Relaxed point defects in Ni3Ge2 (Cmcm)

Each is one defect in a periodic cell, named by the atoms that it adds and removes. Nearby atoms may have rearranged, and its site needn't be the most stable one. Unless it was free, the lattice is the bulk crystal's, which may come from another functional.

One interstitial C atom (CGe32Ni48), relaxed in r2SCAN with the lattice free:
81
Lattice="6.2645 5.6183 7.0825 -6.2262 5.5248 7.1238 6.1794 -5.4972 7.0605" pbc="T T T"
Ge 1.533 -0.607 1.8
Ni 2.141 1.334 3.117
Ni -0.01 0.006 3.537
Ni 2.122 -1.328 3.981
Ni -0.012 2.588 3.99
Ni 3.803 -2.692 5.286
Ni 3.894 0.065 5.266
Ge 1.46 0.698 5.32
Ni 2.54 2.756 5.322
Ni -2.365 2.791 5.374
Ni 2.116 -1.299 6.622
Ni 0.013 2.665 6.646
Ni 4.148 4.273 6.62
Ni -4.048 4.305 6.716
Ge 4.325 1.773 6.815
C -3.123 2.768 7.099
Ni -6.218 5.521 7.123
Ge -1.636 4.337 7.211
Ge 1.92 3.856 7.341
Ge 4.286 -1.702 7.378
Ni 2.097 1.356 7.537
Ni 6.232 2.965 7.511
Ge 6.174 -3.733 8.826
Ni 6.194 -1.237 8.839
Ni 3.95 0.15 8.816
Ge -0.041 1.788 8.843
Ni 3.705 2.874 8.835
Ge 4.785 4.931 8.837
Ge 1.501 -0.639 8.854
Ni 0.009 4.304 8.901
Ni 2.351 5.564 8.891
Ge 0.158 6.621 8.917
Ge 6.195 1.066 8.963
Ni -2.185 5.781 8.978
Ni 2.13 1.326 10.189
Ni 6.257 3.042 10.167
Ni 4.123 6.958 10.176
Ge 4.264 -1.678 10.301
Ge 8.097 -1.732 10.339
Ge -1.942 3.811 10.288
Ge 1.887 3.789 10.361
Ni -0.033 0.019 10.629
Ge 8.161 1.811 10.917
Ge 4.328 1.864 10.879
Ge -1.868 7.365 10.92
Ni 4.104 4.296 11.04
Ge 1.96 7.343 10.992
Ni 2.096 -1.303 11.095
Ni -0.027 2.598 11.065
Ge 6.23 -0.934 12.255
Ni 2.204 5.373 12.302
Ni 8.474 -0.017 12.401
Ni 3.886 0.117 12.35
Ge 1.413 0.733 12.395
Ni 6.23 1.369 12.378
Ni 2.542 2.75 12.409
Ge 6.25 3.866 12.392
Ge -0.139 4.533 12.363
Ge 4.712 6.237 12.357
Ni 0.01 6.851 12.38
Ge 0.06 9.366 12.438
Ni -0.032 2.627 13.73
Ni 4.093 4.309 13.716
Ge 8.138 1.835 13.84
Ge 4.327 1.847 13.916
Ge 1.655 6.817 14.07
Ni 6.237 5.633 14.157
Ge 1.871 3.81 14.426
Ni 2.105 1.348 14.625
Ni 10.308 1.432 14.596
Ni 6.23 3.03 14.611
Ni 4.067 6.849 14.565
Ni 8.621 2.825 15.932
Ni 3.656 2.907 15.933
Ge 4.785 4.924 15.946
Ni 2.383 8.363 15.907
Ni 2.312 5.54 15.991
Ni 4.102 6.96 17.246
Ni 6.225 3.059 17.276
Ni 4.068 4.331 18.152
Ge 4.697 6.296 19.487
